Relaxed crystal structures

MgGeP2 (I-42d), relaxed in HSE06:
{"group": "I-42d", "cell": {"a": 5.762, "c": 10.619}, "sites": [["Mg", "4a", 0, 0, 0], ["Ge", "4b", 0, 0, 0.5], ["P", "8d", 0.2807, 0.25, 0.125]]}

CdGeP2 (I-42d), relaxed in HSE06:
{"group": "I-42d", "cell": {"a": 5.76, "c": 10.837}, "sites": [["Cd", "4a", 0, 0, 0], ["Ge", "4b", 0, 0, 0.5], ["P", "8d", 0.2842, 0.25, 0.125]]}

ZnGeAsP (I212121), relaxed in HSE06:
{"group": "I2_12_12_1", "cell": {"a": 5.56, "b": 5.605, "c": 10.984}, "sites": [["Zn", "4c", 0, 0.25, 0.117], ["Ge", "4c", 0, 0.25, 0.6223], ["As", "4a", 0.7503, 0, 0.25], ["P", "4b", 0.25, 0.9887, 0]]}

ZnGeAsP (Cc), relaxed in HSE06:
{"group": "Cc", "cell": {"a": 7.901, "b": 7.903, "c": 6.733, "beta": 125.52}, "sites": [["Zn", "4a", 0.133, 0.8657, 0], ["Ge", "4a", 0.6196, 0.8798, -0.0002], ["As", "4a", 0.9977, 0.8742, 0.2502], ["P", "4a", 0.003, 0.3798, 0.2495]]}
